Relaxed structures: P4/mmm TiAlN2(110) [rock salt (100)] on Fm-3m TiN(100)

1 cell of TiAlN2(110) on 2 of TiN(100), with [001] along [001]; the film is strained by +2.4% and +0.6% in the plane and −0.5% along its normal. The learned potential PET-MAD placed the film on the substrate, for up to three pairs of terminations. DFT then relaxed up to 6 Å on each side of the interface, with the rest of the substrate held and the rest of the film rigid, and the same atoms of each slab alone.

The interface (6 Al, 24 N and 18 Ti atoms), relaxed in r2SCAN+rVV10:
48
Lattice="2.9929 2.9929 0 -2.9929 2.9929 0 0 0 38.4" pbc="T T F"
N -2.991 2.993 7.689
N 0.001 2.993 7.689
Ti -1.496 4.487 7.872
Ti 1.497 4.487 7.872
Ti -0.002 2.991 9.873
Ti 2.991 2.991 9.873
N -1.497 4.488 9.853
N 1.496 4.488 9.853
Ti 1.494 1.496 11.953
N 0 2.992 11.983
Ti 1.494 4.489 11.953
N 0 5.984 11.983
N 1.495 1.496 14.06
Ti -0.002 2.993 14.103
Ti 2.992 2.993 14.113
N 1.495 4.489 14.062
Ti 1.496 1.495 16.177
N -0.001 2.992 16.193
N 2.991 2.993 16.189
Ti 1.495 4.489 16.172
Ti 2.992 2.992 18.24
Ti -0.001 2.992 18.255
N 1.495 4.489 18.279
N 1.495 1.496 18.417
Al 1.496 1.496 20.386
N 2.992 2.992 20.36
Ti 1.496 4.489 20.375
N -0.001 2.992 20.482
Al -0.001 2.993 22.44
Ti 2.992 2.993 22.429
N 1.496 4.489 22.442
N 1.496 1.496 22.463
Al 1.496 1.496 24.493
N -0.001 2.993 24.501
N 2.992 2.992 24.502
Ti 1.496 4.489 24.472
N 1.495 1.497 26.549
Al 0.002 2.993 26.538
N 1.494 4.489 26.54
Ti 2.992 2.993 26.556
Ti -1.497 1.497 28.572
Al 1.497 1.496 28.58
N -0.002 2.993 28.563
N 2.99 2.992 28.61
Ti 0 0.001 30.562
N 1.492 1.495 30.575
Al 0.001 2.993 30.559
N 1.492 4.486 30.764

The strained slab of P4/mmm TiAlN2(110) [rock salt (100)] alone (6 Al, 12 N and 6 Ti atoms), relaxed in r2SCAN+rVV10:
24
Lattice="2.9929 2.9929 0 -2.9929 2.9929 0 0 0 24" pbc="T T F"
N -2.99 2.992 6.743
Ti -1.494 1.496 6.946
N 0.003 2.993 6.935
Al -1.493 4.489 6.953
N -1.493 1.496 8.901
Ti -2.99 2.993 8.912
Al 0.003 2.992 8.927
N -1.493 4.489 8.944
Ti -1.493 1.496 10.939
N -2.99 2.992 10.977
N 0.003 2.992 10.97
Al -1.493 4.489 10.977
N -1.495 1.495 13.01
Ti -2.99 2.993 13.026
Al 0.006 2.992 13.008
N -1.494 4.489 13.019
Ti -1.493 1.497 15.042
N 0.002 2.992 15.033
N -2.992 2.992 15.08
Al -1.492 4.489 15.05
Ti -2.989 2.994 17.032
Al 0.005 2.993 17.029
N -1.497 4.488 17.045
N 1.496 4.486 17.234
